Relaxed surfaces of ZrHf6Ti (P-6m2)

Miller indices refer to the conventional cell with roughly a = 6.3 Å, c = 5.0 Å. A slab's termination, or an adsorbate's site, needn't be the most stable one. Unless it was free, the lattice is the bulk crystal's, which may come from another functional.

A (0001) slab (18 Hf, 3 Ti and 3 Zr atoms), relaxed in r2SCAN with the first 8 atoms held:
24
Lattice="6.3539 0 0 -3.1769 5.5026 0 0 0 27.5323" pbc="T T F"
Hf 1.613 0.931 12.513
Hf 4.741 0.931 12.513
Hf 3.177 3.64 12.513
Zr 0 3.668 12.513
Hf 0 1.835 15.019
Ti 3.177 1.834 15.019
Hf -1.588 4.585 15.019
Hf 1.588 4.585 15.019
Zr 0 3.668 7.464
Hf 1.645 0.95 7.628
Hf 4.709 0.95 7.628
Hf 3.177 3.603 7.628
Hf 0 1.851 9.931
Hf -1.574 4.577 9.931
Hf 1.574 4.577 9.931
Ti 3.177 1.834 9.974
Hf 1.599 0.923 17.574
Hf 4.755 0.923 17.574
Hf 3.177 3.656 17.574
Zr 0 3.668 17.66
Ti 3.177 1.834 19.795
Hf 0 1.775 19.993
Hf -1.64 4.615 19.993
Hf 1.64 4.615 19.993

A (10-10) slab (18 Hf, 3 Ti and 3 Zr atoms), relaxed in r2SCAN with the first 8 atoms held:
24
Lattice="5.0129 0 0 0 6.3539 0 0 0 29.7029" pbc="T T F"
Hf 2.506 0 13.003
Ti 2.506 3.177 13.003
Hf 0 1.613 13.906
Hf 0 4.741 13.906
Hf 2.506 1.589 15.755
Hf 2.506 4.765 15.755
Hf 0 0 16.7
Zr 0 3.177 16.672
Hf 2.506 3.177 7.551
Ti 2.506 0 7.783
Hf 0 1.611 8.455
Hf 0 4.743 8.455
Hf 2.506 1.61 10.262
Hf 2.506 4.744 10.262
Zr 0 0 11.134
Hf 0 3.177 11.221
Ti 2.506 0 18.462
Hf 2.506 3.177 18.513
Hf 0 1.544 19.418
Hf 0 4.81 19.418
Hf 2.506 1.557 21.189
Hf 2.506 4.797 21.189
Hf 0 3.177 22.035
Zr 0 0 22.191

A (20-21) slab (30 Hf, 5 Ti and 5 Zr atoms), relaxed in r2SCAN with the first 8 atoms held:
40
Lattice="6.3539 0 0 3.1769 11.4366 0 0 0 25.0625" pbc="T T F"
Zr 6.354 0.864 12.336
Hf 4.79 6.59 12.324
Hf 7.918 6.59 12.324
Hf 3.177 0.851 12.362
Hf 1.588 3.503 12.739
Hf 4.766 3.503 12.739
Hf 3.177 9.222 12.738
Ti 6.354 9.221 12.738
Zr 3.177 3.515 7.516
Hf 4.788 9.261 7.607
Hf 7.92 9.261 7.607
Hf 6.354 3.458 7.662
Hf 3.177 0.385 7.998
Hf 4.784 6.052 8.013
Hf 7.923 6.052 8.013
Ti 6.354 0.313 8.153
Hf 1.57 2.256 9.899
Hf 4.784 2.256 9.899
Hf 6.354 7.905 9.938
Zr 3.177 7.964 9.858
Hf 3.177 4.849 10.313
Ti 6.354 4.834 10.329
Hf 4.783 10.557 10.341
Hf 7.925 10.557 10.341
Hf 3.177 5.212 14.747
Zr 6.354 5.234 14.789
Hf 4.8 10.953 14.754
Hf 7.908 10.953 14.754
Ti 3.177 2.131 15.164
Hf 6.354 2.133 15.172
Hf 4.768 7.872 15.174
Hf 7.94 7.872 15.174
Hf 1.605 3.993 17.069
Hf 4.748 3.993 17.069
Hf 3.177 9.709 17.081
Zr 6.354 9.73 17.162
Ti 3.177 6.549 17.325
Hf 1.605 0.895 17.461
Hf 4.749 0.895 17.461
Hf 6.354 6.579 17.507

A (10-11) slab (18 Hf, 3 Ti and 3 Zr atoms), relaxed in r2SCAN with the first 8 atoms held:
24
Lattice="6.3539 0 0 3.1769 7.4437 0 0 0 24.8727" pbc="T T F"
Hf 3.177 2.352 11.206
Ti 6.354 2.352 11.206
Zr 3.177 5.396 11.824
Hf 6.354 5.375 11.843
Hf 1.588 0.318 13.059
Hf 4.766 0.318 13.059
Hf 1.564 3.373 13.667
Hf 4.79 3.373 13.667
Hf 6.354 6.199 7.665
Ti 3.177 6.256 7.819
Zr 3.177 1.994 8.068
Hf 6.354 1.963 8.207
Hf 4.77 4.335 9.382
Hf 7.938 4.335 9.382
Hf 1.583 0.038 9.904
Hf 4.771 0.038 9.904
Hf 3.177 5.705 14.972
Ti 6.354 5.72 14.95
Hf 3.177 1.353 15.505
Zr 6.354 1.352 15.613
Hf 4.81 3.799 16.698
Hf 7.898 3.799 16.698
Hf 4.831 6.847 17.209
Hf 7.877 6.847 17.209

A (11-20) slab (24 Hf, 4 Ti and 4 Zr atoms), relaxed in r2SCAN with the first 16 atoms held:
32
Lattice="5.0129 0 0 0 11.0053 0 0 0 26.1441" pbc="T T F"
Hf 2.506 0.917 10.702
Hf 0 4.571 10.677
Hf 2.506 6.42 10.701
Hf 0 10.074 10.727
Zr 0 1.834 12.29
Hf 2.506 3.668 12.29
Hf 0 7.365 12.29
Ti 2.506 9.171 12.29
Hf 2.506 0.917 13.878
Hf 0 4.571 13.904
Hf 2.506 6.42 13.879
Hf 0 10.074 13.854
Hf 0 1.863 15.467
Ti 2.506 3.668 15.467
Zr 0 7.337 15.467
Hf 2.506 9.17 15.467
Hf 2.506 6.485 7.65
Hf 2.506 1.17 7.661
Hf 0 4.374 7.69
Hf 0 10.031 7.651
Zr 0 7.377 9.078
Hf 2.506 9.154 9.128
Hf 0 1.892 9.169
Ti 2.506 3.606 9.198
Hf 2.506 0.879 17.038
Hf 0 4.577 16.994
Hf 2.506 6.335 16.999
Hf 0 10.114 17.048
Ti 2.506 9.239 18.371
Hf 2.506 3.787 18.47
Hf 0 7.181 18.503
Zr 0 1.672 18.583

A (30-31) slab (36 Hf, 6 Ti and 6 Zr atoms), relaxed in r2SCAN with the first 16 atoms held:
48
Lattice="6.3539 0 0 3.1769 16.0138 0 0 0 24.5142" pbc="T T F"
Hf 1.564 7.845 10.945
Hf 4.79 7.845 10.945
Hf 3.177 10.509 10.958
Ti 6.354 10.509 10.959
Hf 3.177 2.177 11.847
Zr 6.354 2.187 11.82
Hf 1.588 4.855 11.82
Hf 4.766 4.855 11.82
Hf 4.79 12.552 12.668
Hf 7.918 12.552 12.668
Hf 3.177 15.217 12.681
Ti 6.354 15.216 12.681
Zr 6.354 6.894 13.542
Hf 4.766 9.563 13.543
Hf 7.942 9.563 13.543
Hf 3.177 6.884 13.569
Hf 3.177 1.007 7.595
Hf 4.806 14.454 7.577
Hf 7.902 14.454 7.577
Ti 6.354 0.774 7.799
Zr 3.177 8.77 8.399
Hf 4.767 11.373 8.493
Hf 7.941 11.373 8.493
Hf 6.354 8.755 8.563
Hf 1.59 3.089 9.292
Hf 4.764 3.089 9.292
Hf 3.177 5.748 9.311
Ti 6.354 5.749 9.457
Zr 3.177 13.552 10.011
Hf 1.622 0.139 10.13
Hf 4.732 0.139 10.13
Hf 6.354 13.467 10.106
Hf 1.636 1.249 14.376
Hf 4.718 1.249 14.376
Ti 3.177 3.883 14.44
Hf 6.354 3.868 14.454
Hf 3.177 11.628 15.199
Hf 4.776 14.335 15.187
Hf 7.931 14.335 15.187
Zr 6.354 11.666 15.259
Ti 3.177 8.582 15.893
Hf 1.6 6.008 16.028
Hf 4.754 6.008 16.028
Hf 6.354 8.625 16.037
Hf 6.354 0.484 16.852
Hf 1.623 2.996 16.9
Hf 4.731 2.996 16.9
Zr 3.177 0.425 16.98

A (21-31) slab (36 Hf, 6 Ti and 6 Zr atoms), relaxed in r2SCAN with the first 20 atoms held:
48
Lattice="8.0933 0 0 3.7157 11.2731 0 0 0 25.8863" pbc="T T F"
Zr 8.704 4.257 10.702
Hf 10.581 9.887 10.682
Hf 7.152 1.644 11.342
Hf 9.01 7.28 11.343
Hf 4.333 0.358 11.658
Hf 6.21 5.96 11.688
Ti 4.657 3.362 12.303
Hf 6.515 8.998 12.303
Hf 1.877 2.049 12.603
Zr 3.716 7.692 12.623
Hf 2.163 5.079 13.263
Hf 4.022 10.715 13.264
Hf 7.438 3.793 13.579
Hf 9.315 9.395 13.609
Hf 5.904 1.16 14.224
Ti 7.762 6.796 14.224
Hf 4.982 5.484 14.524
Zr 6.821 11.127 14.544
Hf 3.411 2.877 15.185
Hf 5.268 8.514 15.184
Hf 4.537 6.243 7.737
Hf 2.681 0.482 7.768
Hf 1.946 4.732 8.001
Hf 3.798 10.271 8.004
Hf 8.405 1.961 8.567
Ti 10.314 7.594 8.7
Zr 5.572 0.679 8.829
Hf 7.423 6.356 8.892
Hf 5.869 3.815 9.436
Hf 7.766 9.434 9.399
Hf 3.089 2.569 9.8
Hf 4.974 8.271 9.771
Hf 3.455 5.576 10.42
Ti 5.269 11.234 10.38
Hf 0.576 1.515 15.495
Hf 2.405 7.17 15.504
Ti 10.936 10.166 16.007
Hf 9.017 4.514 16.13
Hf 8.186 8.956 16.455
Zr 6.236 3.307 16.582
Hf 4.716 0.775 17.005
Hf 6.563 6.457 16.961
Hf 5.606 10.726 17.328
Hf 3.707 5.124 17.355
Ti 2.079 2.367 17.761
Hf 3.849 8.196 17.864
Hf 7.567 0.754 18.147
Zr 9.372 6.546 18.246

A (11-21) slab (24 Hf, 4 Ti and 4 Zr atoms), relaxed in r2SCAN with the first 16 atoms held:
32
Lattice="8.0933 0 0 0.6108 8.0702 0 0 0 24.4134" pbc="T T F"
Zr 5.599 0.189 10.184
Hf 0.305 1.534 10.184
Hf 1.838 4.245 10.184
Hf 4.657 5.569 10.183
Hf 3.105 1.609 11.547
Hf 5.905 2.973 11.526
Hf 7.476 5.662 11.505
Ti 2.163 7.008 11.526
Hf 7.152 0.378 12.867
Zr 0.611 3.068 12.867
Hf 3.41 4.413 12.868
Hf 4.943 7.124 12.867
Hf 1.877 0.47 14.188
Ti 4.657 1.817 14.209
Hf 6.21 4.487 14.23
Hf 0.917 5.852 14.209
Zr 3.04 5.307 7.577
Hf 6.809 1.281 7.67
Hf 1.404 2.686 7.68
Hf 5.844 6.566 7.67
Hf 3.384 8.041 8.849
Hf 4.266 2.809 8.856
Hf 0.523 6.766 8.883
Ti 7.159 3.965 8.966
Hf 7.399 1.973 15.528
Hf 2.291 3.196 15.538
Zr 3.696 6.038 15.638
Hf 6.622 7.239 15.558
Ti 7.847 4.761 16.576
Hf 3.554 0.746 16.68
Hf 5.07 3.376 16.702
Hf 1.282 7.469 16.737

A (21-30) slab (30 Hf, 5 Ti and 5 Zr atoms), relaxed in r2SCAN with the first 16 atoms held:
40
Lattice="5.0129 0 0 0 16.8108 0 0 0 24.7333" pbc="T T F"
Hf 2.506 7.205 10.621
Ti 2.506 15.61 10.62
Hf 0 5.394 10.994
Hf 0 13.837 10.961
Hf 2.506 1.801 11.66
Hf 2.506 10.206 11.66
Zr 0 8.405 12.007
Hf 0 16.792 11.985
Ti 2.506 4.803 12.7
Hf 2.506 13.209 12.7
Hf 0 3.03 13.041
Hf 0 11.398 13.074
Hf 2.506 7.805 13.739
Hf 2.506 16.21 13.74
Hf 0 5.985 14.065
Zr 0 14.409 14.087
Hf 2.506 6.744 7.662
Hf 2.506 15.067 7.708
Zr 0 13.025 7.941
Hf 0 4.738 8
Hf 2.506 1.08 8.62
Ti 2.506 9.494 8.704
Hf 0 7.807 8.904
Hf 0 16.118 8.961
Hf 2.506 4.2 9.636
Hf 2.506 12.602 9.622
Zr 0 2.448 9.894
Hf 0 10.845 9.931
Ti 2.506 10.744 14.713
Hf 2.506 2.381 14.798
Hf 0 0.632 15.099
Hf 0 9.064 15.05
Hf 2.506 5.478 15.776
Hf 2.506 13.764 15.786
Hf 0 11.941 16.126
Zr 0 3.669 16.202
Ti 2.506 0.008 16.565
Hf 2.506 8.68 16.672
Hf 0 6.629 17.031
Hf 0 14.906 17.037

A (10-12) slab (30 Hf, 5 Ti and 5 Zr atoms), relaxed in r2SCAN with the first 16 atoms held:
40
Lattice="6.3539 0 0 0 12.0932 0 0 0 25.6566" pbc="T T F"
Hf 1.589 2.282 10.922
Hf 4.765 2.282 10.922
Zr 0 7.494 11.302
Hf 3.177 7.468 11.314
Ti 0 11.872 12.062
Hf 3.177 11.872 12.062
Hf 1.613 5.004 12.436
Hf 4.741 5.004 12.436
Hf 1.588 9.368 13.203
Hf 4.766 9.368 13.203
Hf 0 2.461 13.595
Zr 3.177 2.487 13.583
Hf 0 6.865 14.343
Ti 3.177 6.864 14.343
Hf 1.564 12.089 14.717
Hf 4.79 12.089 14.717
Hf 3.177 9.682 7.663
Ti 0 9.688 7.839
Hf 1.603 3.079 8.046
Hf 4.751 3.079 8.046
Hf 1.61 7.31 8.666
Hf 4.743 7.31 8.666
Zr 3.177 0.509 8.97
Hf 0 0.49 9.062
Hf 0 4.822 9.825
Ti 3.177 4.795 9.882
Hf 1.586 10.054 10.149
Hf 4.768 10.054 10.149
Hf 1.606 4.319 15.491
Hf 4.748 4.319 15.491
Hf 3.177 9.544 15.833
Zr 0 9.562 15.929
Ti 0 1.755 16.488
Hf 3.177 1.806 16.607
Hf 1.623 6.957 16.955
Hf 4.731 6.957 16.955
Hf 1.577 11.5 17.643
Hf 4.777 11.5 17.643
Hf 0 4.466 17.934
Zr 3.177 4.58 18.05

A (21-32) slab (42 Hf, 7 Ti and 7 Zr atoms), relaxed in r2SCAN with the first 20 atoms held:
56
Lattice="8.0933 0 0 1.8834 13.5303 0 0 0 26.1788" pbc="T T F"
Hf 4.683 4.753 11.214
Hf 9.671 11.518 11.213
Hf 1.883 6.094 11.464
Zr 6.872 12.836 11.481
Hf 3.436 1.942 12.014
Ti 8.424 8.707 12.014
Hf 0.617 3.24 12.277
Hf 5.644 10.023 12.302
Hf 7.177 5.897 12.814
Hf 4.073 12.663 12.814
Hf 7.482 0.474 13.064
Zr 4.378 7.216 13.081
Ti 5.93 3.087 13.615
Hf 2.825 9.852 13.615
Hf 3.15 4.403 13.902
Hf 8.099 11.15 13.877
Hf 4.683 0.277 14.414
Hf 1.578 7.042 14.415
Zr 1.883 1.595 14.682
Hf 6.872 8.384 14.665
Hf 3.201 13.242 7.698
Hf 7.97 2.271 8.22
Hf 4.848 9.13 8.161
Hf 5.058 3.689 8.423
Zr 2.014 10.515 8.375
Hf 8.564 13.237 8.876
Ti 3.556 6.392 9.12
Hf 3.625 0.975 9.155
Hf 8.77 7.71 9.168
Hf 2.294 3.658 9.627
Hf 7.24 10.295 9.709
Zr 7.444 4.839 9.785
Hf 4.4 11.619 9.848
Ti 0.992 0.748 10.442
Hf 6.024 7.584 10.432
Hf 3.13 8.837 10.633
Hf 6.258 2.107 10.704
Hf 8.432 4.219 15.218
Ti 5.396 11.014 15.257
Hf 5.608 5.492 15.468
Hf 2.522 12.318 15.468
Hf 7.13 1.498 16.043
Hf 4.07 8.291 16.001
Hf 4.318 2.811 16.232
Zr 9.284 9.516 16.377
Ti 2.889 5.572 16.712
Hf 7.851 12.19 16.741
Hf 8.071 6.64 17.053
Hf 4.937 13.466 17.05
Hf 1.517 2.62 17.489
Hf 6.492 9.354 17.558
Hf 3.709 10.75 17.686
Zr 6.789 3.895 17.826
Ti 2.256 13.442 18.102
Hf 5.149 6.586 18.194
Hf 2.468 7.851 18.496

A (11-22) slab (36 Hf, 6 Ti and 6 Zr atoms), relaxed in r2SCAN:
48
Lattice="8.0933 0 0 0 11.0053 0 0 0 26.8072" pbc="T T F"
Hf 4.348 4.616 7.723
Hf 0.169 6.338 7.691
Zr 3.126 7.3 8.503
Hf 3.059 1.984 8.564
Hf 7.095 3.709 8.641
Ti 7.063 8.968 8.715
Hf 5.796 0.901 9.511
Hf 1.882 4.634 9.458
Hf 5.906 6.383 9.529
Hf 1.77 10.094 9.584
Zr 0.588 1.832 10.357
Ti 4.643 3.571 10.444
Hf 4.596 9.145 10.423
Hf 0.696 7.417 10.453
Hf 3.399 0.948 11.364
Hf 7.407 10.087 11.353
Hf 7.458 4.591 11.51
Hf 3.447 6.414 11.456
Hf 6.226 1.866 12.395
Hf 2.146 3.693 12.446
Ti 2.116 9.219 12.441
Zr 6.24 7.37 12.453
Hf 0.91 0.933 13.372
Hf 4.998 4.555 13.377
Hf 0.922 6.435 13.435
Hf 4.928 10.057 13.43
Zr 3.686 1.867 14.354
Ti 7.81 3.717 14.367
Hf 3.699 7.368 14.412
Hf 7.779 9.196 14.361
Hf 2.468 10.094 15.297
Hf 6.479 0.912 15.352
Hf 6.527 6.451 15.443
Hf 2.518 4.585 15.454
Hf 1.136 1.915 16.354
Hf 5.33 3.643 16.384
Zr 1.244 7.335 16.45
Ti 5.283 9.073 16.363
Hf 0.062 4.592 17.224
Hf 4.019 0.88 17.278
Hf 4.129 6.403 17.296
Hf 8.044 10.137 17.349
Ti 2.862 3.465 18.093
Hf 6.866 7.487 18.244
Hf 2.831 9.211 18.166
Zr 6.799 1.797 18.304
Hf 1.663 0.835 19.116
Hf 5.577 10.118 19.084
